Monoclinic Ba3SrN2FBr from first principles

Ba3SrN2FBr was derived from Ba4N2FBr (R-3m; itself a constructed crystal) by replacing 25% of the Ba by Sr in an ordered pattern.

We optimised the atoms and lattice with plane-wave HSE06 in VASP, keeping the symmetry. For comparison we relaxed it with r2SCAN (VASP) and the machine-learned potential SevenNet-0+D3(BJ).

Computing times, on virtual CPUs of a shared Intel Xeon server
Method | k-points | One run
HSE06 (VASP) | 3×2×1 | 6.6 min on 12 CPUs
r2SCAN (VASP) | 7×4×2 | 6.5 min on 16 CPUs
B3PW91 (VASP) | 4×2×1 | 3.7 min on 16 CPUs
SevenNet-0+D3(BJ) | n/a | under 1 s on 1 CPU
One run is the wall time to compute the 16-atom cell from scratch, at fixed geometry with those k-points, plus any analysis of its bands, orbitals and charges, which differs between methods. Semilocal runs correct the energies, forces and stresses of HSE06 (VASP) for a coarse k-mesh, and a single run's time leaves them out.

The formation energy's elemental references include the Br2 molecule. The HSE06 k-mesh is coarse, which can put its gap about 0.1 eV off.

The crystal is monoclinic (Pm). Its primitive cell in extended XYZ format, in Å:
16
Lattice="-1.9987 -3.4618 0 -6.0147 3.4726 -0.0029 1.9997 -1.1545 -14.3467" pbc="T T T"
N -4.008 2.314 -3.887
N -2.007 -1.149 -3.915
N -4.011 0.008 -10.405
N -0.008 0.004 -10.343
F -2.24 1.293 -7.268
F -5.873 1.083 -7.328
Br -0.061 0.035 -0.018
Br -3.915 -0.047 -0.144
Sr -3.992 2.305 -8.985
Sr -2.009 1.16 -2.537
Ba -2.003 -1.151 -8.884
Ba -4.012 0.009 -5.38
Ba 0.031 -0.018 -5.322
Ba 0 -2.308 -11.799
Ba -2.006 1.158 -11.841
Ba -6.001 1.157 -2.396

Band gap (eV): HSE06 gives 2.14, r2SCAN gives 1.43
Formation energy (eV/atom): HSE06 gives −1.583, r2SCAN gives −1.770, SevenNet-0+D3(BJ) gives −1.662
Volume per atom (Å³): HSE06 gives 24.90, r2SCAN gives 24.87, SevenNet-0+D3(BJ) gives 24.92
Bulk modulus (GPa): SevenNet-0+D3(BJ) gives 46

At 0 K, SevenNet-0+D3(BJ) finds no imaginary vibration in a supercell of 64 atoms. Its HSE06 energy of mixing from Ba4N2FBr and Sr4N2FBr in the R-3m structure is +9 meV/atom.